Relaxed structures: Cu(111) on Ga2O3(100) (β-gallia structure)

The metal film is strained to fit the substrate, and the learned potential PET-MAD placed it. DFT then relaxed the substrate's upper half and the film's two nearest planes, with the rest of the film rigid.

The substrate's slab alone (24 Ga and 36 O atoms), relaxed in r2SCAN+rVV10:
60
Lattice="3.0323 5.7942 0 -6.0645 5.7942 0 0 0 29.6321" pbc="T T F"
O -3.031 3.113 5.521
O 0.002 3.113 5.521
O -3.033 5.622 5.5
O -0.001 5.622 5.5
O -3.031 8.907 5.521
O -3.034 11.416 5.5
Ga -4.549 4.37 5.765
Ga -1.517 4.37 5.765
Ga 1.515 4.37 5.765
Ga 0.001 1.465 6.404
Ga -3.031 7.26 6.404
Ga 0.001 7.26 6.404
O -1.515 1.456 7.475
O -4.548 7.25 7.475
O -1.515 7.25 7.475
O -4.547 4.403 7.658
O -1.515 4.403 7.658
O 1.517 4.403 7.658
Ga -3.031 4.366 8.669
Ga 0.001 4.366 8.669
Ga -3.031 10.161 8.669
Ga -1.516 1.556 9.451
O 0 2.764 9.529
Ga -4.548 7.35 9.451
Ga -1.516 7.35 9.451
O -3.032 8.558 9.529
O 0 8.558 9.529
O 0 0.158 9.618
O -3.032 5.952 9.618
O 0 5.952 9.618
O -4.55 7.124 11.445
O -1.517 7.124 11.445
O 1.515 7.124 11.445
O -4.55 4.547 11.51
O -1.518 4.547 11.51
O 1.514 4.547 11.51
Ga -3.034 5.748 11.637
Ga -0.002 5.748 11.637
Ga -3.034 11.542 11.637
Ga -1.517 2.938 12.362
Ga 1.515 2.939 12.362
Ga -1.517 8.733 12.362
O -3.033 2.902 13.379
O -0.001 2.902 13.379
O -3.034 8.697 13.379
O -0.003 0.045 13.585
O -3.035 5.839 13.585
O -0.003 5.839 13.585
Ga -4.551 5.826 14.648
Ga -1.519 5.826 14.648
Ga 1.513 5.826 14.648
Ga -3.035 2.922 15.269
Ga -0.002 2.922 15.269
Ga -3.035 8.716 15.269
O -1.519 1.672 15.533
O -1.519 4.178 15.514
O 1.514 4.178 15.514
O -4.551 7.466 15.533
O -1.519 7.466 15.533
O -1.519 9.972 15.514

The strained film alone (40 Cu atoms), relaxed in r2SCAN+rVV10:
40
Lattice="3.0323 5.7942 0 -6.0645 5.7942 0 0 0 29.6321" pbc="T T F"
Cu 0.543 2.38 17.688
Cu -1.883 2.96 17.688
Cu -0.064 4.698 17.688
Cu -2.49 5.278 17.688
Cu -4.915 5.857 17.688
Cu 1.756 6.436 17.688
Cu -0.67 7.016 17.688
Cu -3.096 7.595 17.688
Cu -1.277 9.334 17.688
Cu -3.703 9.913 17.688
Cu -0.829 1.998 19.762
Cu 0.99 3.736 19.762
Cu -1.436 4.315 19.762
Cu -3.862 4.895 19.762
Cu 2.809 5.474 19.762
Cu 0.384 6.053 19.762
Cu -2.042 6.633 19.762
Cu -4.468 7.212 19.762
Cu -0.223 8.371 19.762
Cu -2.649 8.951 19.762
Cu 0.223 1.035 21.842
Cu -0.384 3.353 21.842
Cu -2.809 3.933 21.842
Cu 1.436 5.091 21.842
Cu -0.99 5.671 21.842
Cu -3.416 6.25 21.842
Cu 0.829 7.409 21.842
Cu -1.597 7.988 21.842
Cu -4.022 8.568 21.842
Cu -2.203 10.306 21.842
Cu 0.627 2.387 23.898
Cu -1.799 2.967 23.898
Cu 0.021 4.705 23.898
Cu -2.405 5.285 23.898
Cu -4.831 5.864 23.898
Cu 1.84 6.443 23.898
Cu -0.586 7.023 23.898
Cu -3.012 7.602 23.898
Cu -1.192 9.34 23.898
Cu -3.618 9.92 23.898
